Relaxed surfaces of Fe2SiN3 (Cmc21)

Miller indices refer to the conventional cell with roughly a = 9.4 Å, b = 5.4 Å, c = 5.0 Å. A slab's termination, or an adsorbate's site, needn't be the most stable one. Unless it was free, the lattice is the bulk crystal's, which may come from another functional.

A (110) slab (12 Fe, 18 N and 6 Si atoms, net moment 0.2 μB), relaxed in r2SCAN with the first 12 atoms held:
36
Lattice="4.9103 0 0 0 5.4925 0 0 0 26.9208" pbc="T T F"
Si 0.008 0.548 11.841
N 4.408 2.198 11.824
Fe 2.404 2.467 11.788
N 1.766 0.51 11.907
N 4.222 5.247 13.238
N 1.953 3.559 13.322
Si 2.463 5.209 13.305
Fe 4.859 3.29 13.358
N 1.953 0.547 14.731
Fe 2.404 2.423 14.883
Fe 4.859 0.653 14.981
N 4.408 2.53 15.133
N 4.516 4.941 7.043
N 1.88 3.215 7.209
Fe 2.665 5.038 7.311
Si 0.26 3.474 7.442
N 4.343 2.412 8.476
Fe 0.116 0.469 8.613
N 2.065 0.778 8.623
Si 2.589 2.405 8.55
N 2.085 3.201 10.019
Fe 2.403 5.093 10.18
Fe 0.079 3.352 10.332
N 4.446 5.214 10.399
N 4.382 5.018 16.535
Fe 2.376 5.24 16.5
N 1.747 3.294 16.62
Si 4.893 3.363 16.563
N 1.927 0.845 18.031
N 4.189 2.552 17.956
Fe 4.872 0.639 18.1
Si 2.427 2.507 18.068
N 1.868 3.325 19.454
Fe 2.545 5.073 19.452
Fe 0.03 3.619 19.576
N 4.396 5.313 19.695

A (310) slab (16 Fe, 24 N and 8 Si atoms), relaxed in r2SCAN:
48
Lattice="4.9103 0 0 0 9.4367 0 0 0 23.7176" pbc="T T F"
N 1.985 8.818 7.201
N 1.968 2.651 7.381
N 1.752 5.544 7.446
Fe 0.07 2.514 7.537
Fe 0.155 8.901 7.487
Si 0.128 5.64 7.7
N 4.386 7.131 8.046
Fe 2.426 0.901 8.06
Si 2.437 4.095 8.116
N 4.178 4.258 8.071
Fe 2.434 7.301 8.148
N 4.35 0.931 8.44
N 1.997 4.123 9.832
Fe 4.849 7.218 10.023
N 1.734 0.822 10.111
Si 4.889 0.913 10.079
N 1.984 7.407 10.07
Fe 4.876 4.112 10.153
N 4.358 2.35 10.9
Fe 2.349 2.563 10.944
Fe 2.381 5.67 10.894
Si 2.44 8.856 10.896
N 4.197 8.965 10.901
N 4.353 5.669 11.18
N 1.919 8.839 12.546
Fe 4.794 2.505 12.783
N 1.894 2.717 12.825
N 1.717 5.537 12.828
Si 4.869 5.652 12.832
Fe 4.87 8.832 12.84
Fe 2.422 0.961 13.576
N 4.17 4.247 13.616
Si 2.416 4.152 13.65
N 4.417 7.104 13.659
Fe 2.355 7.274 13.714
N 4.451 0.941 13.895
N 1.878 4.137 15.289
Si 4.884 0.971 15.611
Fe 4.876 7.203 15.582
N 1.715 0.809 15.659
Fe 4.865 4.166 15.667
N 1.917 7.372 15.696
Si 2.572 8.863 16.036
Fe 2.514 2.554 16.19
Fe 2.597 5.599 16.244
N 4.412 2.415 16.345
N 4.197 8.96 16.282
N 4.427 5.685 16.528

A (100) slab (12 Fe, 18 N and 6 Si atoms, net moment 0.1 μB), relaxed in r2SCAN with the first 12 atoms held:
36
Lattice="4.9103 0 0 0 5.426 0 0 0 27.0407" pbc="T T F"
Si 2.463 1.871 11.846
N 4.222 1.948 11.846
N 1.766 3.478 11.846
Si 0.008 3.555 11.846
N 1.953 1.042 13.272
N 4.408 4.384 13.272
Fe 4.859 0.877 13.488
Fe 2.404 4.549 13.488
Fe 2.404 1.836 14.979
Fe 4.859 3.59 14.979
N 4.408 1.671 15.195
N 1.953 3.755 15.195
N 1.764 0.761 6.965
N 4.219 4.665 6.965
Si 0.167 0.6 7.381
Si 2.622 4.826 7.381
N 4.443 1.729 8.447
N 1.988 3.697 8.447
Fe 2.419 1.797 8.726
Fe 4.874 3.629 8.726
Fe 4.844 0.881 10.192
Fe 2.389 4.545 10.192
N 1.948 1.03 10.433
N 4.404 4.396 10.433
N 1.772 0.76 16.613
Si 0.015 0.851 16.628
Si 2.47 4.575 16.628
N 4.227 4.666 16.613
N 4.407 1.716 18.033
N 1.952 3.71 18.033
Fe 2.452 1.814 18.308
Fe 4.908 3.612 18.308
Fe 0.106 0.8 19.629
Fe 2.561 4.626 19.629
N 1.949 0.946 19.814
N 4.404 4.48 19.814

A (001) slab (12 Fe, 18 N and 6 Si atoms, net moment 0.1 μB), relaxed in r2SCAN with the first 12 atoms held:
36
Lattice="5.426 0 0 -2.713 4.7757 0 0 0 27.1125" pbc="T T F"
N 4.661 0 11.98
N 1.671 1.426 12.167
N -1.042 3.349 12.167
Fe 3.59 1.642 12.618
Fe 0.877 3.133 12.618
Si 0.842 0 12.677
N 0.765 0 14.435
N 3.755 1.426 14.622
N 1.042 3.349 14.622
Si 4.584 0 15.132
Fe 1.836 1.642 15.073
Fe -0.877 3.133 15.073
N 4.599 0 7.287
N 1.697 1.477 7.499
N -1.016 3.299 7.497
Fe 3.595 1.568 7.632
Fe 0.882 3.208 7.632
Si -1.885 4.775 7.768
N -1.99 4.775 9.598
N 3.7 1.45 9.786
N 0.987 3.325 9.784
Fe 1.789 1.611 10.085
Fe -0.923 3.164 10.089
Si 4.534 0 10.231
N 4.708 0.004 16.903
N 1.718 1.431 17.08
N -0.994 3.318 17.08
Fe 3.631 1.629 17.603
Fe 0.938 3.16 17.599
Si -1.817 4.767 17.575
N -1.747 4.749 19.335
Fe -0.535 3.101 19.53
N 3.973 1.392 19.614
Fe 2.072 1.617 19.609
N 1.322 3.323 19.696
Si 4.841 0.008 20.134

A (110) slab (24 Fe, 36 N and 12 Si atoms), relaxed in r2SCAN:
72
Lattice="4.9103 0 0 0 10.9851 0 0 0 28.6957" pbc="T T F"
N 1.936 0.499 7.152
Fe 2.449 2.191 7.334
Fe 0.096 0.734 7.389
N 4.281 2.447 7.468
N 4.339 10.424 8.767
Fe 2.38 10.66 8.753
Si 4.836 3.282 8.854
N 4.326 4.908 8.935
N 1.687 3.189 8.957
N 1.728 8.785 9.041
Fe 2.491 5.014 9.172
Si 0.099 8.97 9.227
N 4.179 7.921 10.237
N 4.152 2.446 10.296
Fe 4.759 0.542 10.415
N 1.909 0.716 10.368
Si 2.382 2.389 10.368
Fe 4.849 5.984 10.374
N 1.88 6.303 10.431
Si 2.432 7.921 10.362
N 1.876 3.194 11.811
N 2.034 8.757 11.827
Fe 2.533 10.625 11.907
Fe 4.76 3.318 12.027
Fe 2.397 5.08 11.951
Fe 4.901 8.868 12.097
N 4.424 5.208 12.169
N 4.492 10.737 12.212
Fe 2.522 2.507 13.544
Si 0.127 0.554 13.642
N 4.493 2.196 13.631
Si 0.007 6.036 13.601
N 4.408 7.69 13.602
Fe 2.417 7.939 13.558
N 1.88 0.523 13.674
N 1.763 6.016 13.699
N 4.218 5.237 14.997
N 4.335 10.73 15.022
Fe 4.872 3.315 15.138
N 1.953 3.563 15.094
Si 2.462 5.217 15.095
N 2.038 9.057 15.066
Si 2.582 10.7 15.055
Fe 0.067 8.746 15.152
N 2.037 0.516 16.484
N 1.969 6.045 16.528
Fe 2.446 2.385 16.6
Fe 4.852 6.173 16.745
Fe 2.305 7.935 16.669
Fe 0.078 0.628 16.79
N 4.489 2.496 16.869
N 4.331 8.059 16.885
Si 4.887 3.332 18.334
N 4.335 4.95 18.265
Fe 2.394 5.269 18.322
Si 4.837 8.864 18.328
N 4.365 10.537 18.328
Fe 2.304 10.711 18.281
N 1.697 8.807 18.4
N 1.724 3.332 18.459
Si 2.554 2.283 19.469
Fe 0.035 6.239 19.524
N 4.184 2.468 19.655
N 4.142 8.064 19.739
N 1.871 6.345 19.761
Si 2.381 7.971 19.842
Fe 4.835 0.593 19.943
N 1.884 0.829 19.929
N 1.825 8.806 21.228
Fe 2.551 10.519 21.308
Fe 4.904 9.062 21.362
N 4.391 10.754 21.544
